Relaxed structures from a DFT study of In on Ta's site in Ta (Im-3m)

They can include metastable forms and reference structures, such as a clean host or a free molecule. Learned potentials proposed many of the starting structures, and made any amorphous part.

A periodic cell (InTa215), relaxed in r2SCAN:
216
Lattice="-9.9163 9.9163 9.9163 9.9163 -9.9163 9.9163 9.9163 9.9163 -9.9163" pbc="T T T"
Ta 8.212 8.212 -8.212
Ta 6.592 6.592 -6.592
Ta 9.916 6.609 -6.609
Ta 6.609 9.916 -6.609
Ta 4.958 4.958 -4.958
Ta 8.269 4.955 -4.955
Ta 11.564 4.955 -4.955
Ta 4.955 8.269 -4.955
Ta 8.268 8.268 -4.965
Ta 4.955 11.564 -4.955
Ta 3.324 3.324 -3.324
Ta 6.609 3.301 -3.301
Ta 9.916 3.303 -3.303
Ta 13.223 3.301 -3.301
Ta 3.301 6.609 -3.301
Ta 6.615 6.615 -3.307
Ta 9.916 6.611 -3.305
Ta 3.303 9.916 -3.303
Ta 6.611 9.916 -3.305
Ta 3.301 13.223 -3.301
Ta 1.704 1.704 -1.704
Ta 8.261 1.652 -1.652
Ta 11.572 1.652 -1.652
Ta 8.265 4.958 -1.652
Ta 11.568 4.958 -1.652
Ta 1.652 8.261 -1.652
Ta 4.958 8.265 -1.652
Ta 8.264 8.264 -1.655
Ta 1.652 11.572 -1.652
Ta 4.958 11.568 -1.652
Ta 4.951 1.649 -1.649
Ta 14.881 1.649 -1.649
Ta 1.649 4.951 -1.649
Ta 4.961 4.961 -1.647
Ta 1.649 14.881 -1.649
In 0 0 0
Ta 3.311 0 0
Ta 6.625 0 0
Ta 9.916 0 0
Ta 13.208 0 0
Ta 16.522 0 0
Ta 0 3.311 0
Ta 3.307 3.307 0
Ta 6.611 3.306 0
Ta 9.916 3.305 0
Ta 13.222 3.306 0
Ta 0 6.625 0
Ta 3.306 6.611 0
Ta 6.613 6.613 0
Ta 9.916 6.611 0
Ta 0 9.916 0
Ta 3.305 9.916 0
Ta 6.611 9.916 0
Ta 0 13.208 0
Ta 3.306 13.222 0
Ta 0 16.522 0
Ta 4.951 -1.649 1.649
Ta 14.881 -1.649 1.649
Ta 4.951 1.649 1.649
Ta 14.881 1.649 1.649
Ta -1.649 4.951 1.649
Ta 1.649 4.951 1.649
Ta 4.961 4.961 1.647
Ta -1.649 14.881 1.649
Ta 1.649 14.881 1.649
Ta 1.704 -1.704 1.704
Ta 8.261 -1.652 1.652
Ta 11.572 -1.652 1.652
Ta -1.704 1.704 1.704
Ta 1.704 1.704 1.704
Ta 8.261 1.652 1.652
Ta 11.572 1.652 1.652
Ta 8.265 4.958 1.652
Ta 11.568 4.958 1.652
Ta -1.652 8.261 1.652
Ta 1.652 8.261 1.652
Ta 4.958 8.265 1.652
Ta 8.264 8.264 1.655
Ta -1.652 11.572 1.652
Ta 1.652 11.572 1.652
Ta 4.958 11.568 1.652
Ta 3.324 -3.324 3.324
Ta 6.609 -3.301 3.301
Ta 9.916 -3.303 3.303
Ta 13.223 -3.301 3.301
Ta 0 0 3.311
Ta 3.307 0 3.307
Ta 6.611 0 3.306
Ta 9.916 0 3.305
Ta 13.222 0 3.306
Ta -3.324 3.324 3.324
Ta 0 3.307 3.307
Ta 3.324 3.324 3.324
Ta 6.609 3.301 3.301
Ta 9.916 3.303 3.303
Ta 13.223 3.301 3.301
Ta -3.301 6.609 3.301
Ta 0 6.611 3.306
Ta 3.301 6.609 3.301
Ta 6.615 6.615 3.307
Ta 9.916 6.611 3.305
Ta -3.303 9.916 3.303
Ta 0 9.916 3.305
Ta 3.303 9.916 3.303
Ta 6.611 9.916 3.305
Ta -3.301 13.223 3.301
Ta 0 13.222 3.306
Ta 3.301 13.223 3.301
Ta 4.958 -4.958 4.958
Ta 8.269 -4.955 4.955
Ta 11.564 -4.955 4.955
Ta 8.265 -1.652 4.958
Ta 11.568 -1.652 4.958
Ta 1.649 -1.649 4.951
Ta 4.961 -1.647 4.961
Ta -1.649 1.649 4.951
Ta 1.649 1.649 4.951
Ta 4.961 1.647 4.961
Ta 8.265 1.652 4.958
Ta 11.568 1.652 4.958
Ta -4.958 4.958 4.958
Ta -1.647 4.961 4.961
Ta 1.647 4.961 4.961
Ta 4.958 4.958 4.958
Ta 8.269 4.955 4.955
Ta 11.564 4.955 4.955
Ta -4.955 8.269 4.955
Ta -1.652 8.265 4.958
Ta 1.652 8.265 4.958
Ta 4.955 8.269 4.955
Ta 8.268 8.268 4.965
Ta -4.955 11.564 4.955
Ta -1.652 11.568 4.958
Ta 1.652 11.568 4.958
Ta 4.955 11.564 4.955
Ta 6.592 -6.592 6.592
Ta 9.916 -6.609 6.609
Ta 3.301 -3.301 6.609
Ta 6.615 -3.307 6.615
Ta 9.916 -3.305 6.611
Ta 0 0 6.625
Ta 3.306 0 6.611
Ta 6.613 0 6.613
Ta 9.916 0 6.611
Ta -3.301 3.301 6.609
Ta 0 3.306 6.611
Ta 3.301 3.301 6.609
Ta 6.615 3.307 6.615
Ta 9.916 3.305 6.611
Ta -6.592 6.592 6.592
Ta -3.307 6.615 6.615
Ta 0 6.613 6.613
Ta 3.307 6.615 6.615
Ta 6.592 6.592 6.592
Ta 9.916 6.609 6.609
Ta -6.609 9.916 6.609
Ta -3.305 9.916 6.611
Ta 0 9.916 6.611
Ta 3.305 9.916 6.611
Ta 6.609 9.916 6.609
Ta 8.212 -8.212 8.212
Ta -8.212 8.212 8.212
Ta 8.212 8.212 8.212
Ta 4.955 -4.955 8.269
Ta 8.268 -4.965 8.268
Ta 1.652 -1.652 8.261
Ta 4.958 -1.652 8.265
Ta 8.264 -1.655 8.264
Ta -1.652 1.652 8.261
Ta 1.652 1.652 8.261
Ta 4.958 1.652 8.265
Ta 8.264 1.655 8.264
Ta -4.955 4.955 8.269
Ta -1.652 4.958 8.265
Ta 1.652 4.958 8.265
Ta 4.955 4.955 8.269
Ta 8.268 4.965 8.268
Ta -4.965 8.268 8.268
Ta -1.655 8.264 8.264
Ta 1.655 8.264 8.264
Ta 4.965 8.268 8.268
Ta 6.609 -6.609 9.916
Ta 3.303 -3.303 9.916
Ta 6.611 -3.305 9.916
Ta 0 0 9.916
Ta 3.305 0 9.916
Ta 6.611 0 9.916
Ta -3.303 3.303 9.916
Ta 0 3.305 9.916
Ta 3.303 3.303 9.916
Ta 6.611 3.305 9.916
Ta -6.609 6.609 9.916
Ta -3.305 6.611 9.916
Ta 0 6.611 9.916
Ta 3.305 6.611 9.916
Ta 6.609 6.609 9.916
Ta 4.955 -4.955 11.564
Ta 1.652 -1.652 11.572
Ta 4.958 -1.652 11.568
Ta -1.652 1.652 11.572
Ta 1.652 1.652 11.572
Ta 4.958 1.652 11.568
Ta -4.955 4.955 11.564
Ta -1.652 4.958 11.568
Ta 1.652 4.958 11.568
Ta 4.955 4.955 11.564
Ta 3.301 -3.301 13.223
Ta 0 0 13.208
Ta 3.306 0 13.222
Ta -3.301 3.301 13.223
Ta 0 3.306 13.222
Ta 3.301 3.301 13.223
Ta 1.649 -1.649 14.881
Ta -1.649 1.649 14.881
Ta 1.649 1.649 14.881
Ta 0 0 16.522
